Relaxed crystal structures

SrFeO4 (P21/c), relaxed in r2SCANh:
{"group": "P2_1/n", "cell": {"a": 7.042, "b": 7.361, "c": 6.678, "beta": 102.64}, "sites": [["Sr", "4e", 0.2744, 0.1593, 0.1024], ["Fe", "4e", 0.3032, 0.1664, 0.6132], ["O", "4e", 0.2438, 0.0056, 0.4446], ["O", "4e", 0.3823, 0.3364, 0.4943], ["O", "4e", 0.4779, 0.109, 0.8048], ["O", "4e", 0.124, 0.2214, 0.7166]]}

SrFeO4 (Pnma), relaxed in r2SCAN:
{"group": "Pnma", "cell": {"a": 8.567, "b": 5.433, "c": 7.044}, "sites": [["Sr", "4c", 0.1804, 0.25, 0.1577], ["Fe", "4c", 0.0617, 0.25, 0.6863], ["O", "4c", 0.8891, 0.25, 0.5932], ["O", "4c", 0.2015, 0.25, 0.5298], ["O", "8d", 0.0807, 0.0047, 0.8215]]}

Sr3PoO6 (P21/c), relaxed in r2SCAN:
{"group": "P2_1/n", "cell": {"a": 5.956, "b": 6.195, "c": 8.542, "beta": 90.16}, "sites": [["Po", "2a", 0, 0, 0], ["Sr", "2d", 0, 0, 0.5], ["Sr", "4e", 0.5148, 0.9492, 0.2458], ["O", "4e", 0.1094, 0.0534, 0.2246], ["O", "4e", 0.7212, 0.1798, 0.0479], ["O", "4e", 0.1728, 0.2716, 0.9315]]}
